Relaxed crystal structures

CsIr2Sb2 (I4/mmm), relaxed in r2SCAN:
{"group": "I4/mmm", "cell": {"a": 4.188, "c": 15.998}, "sites": [["Cs", "2a", 0, 0, 0], ["Ir", "4d", 0, 0.5, 0.25], ["Sb", "4e", 0, 0, 0.346]]}
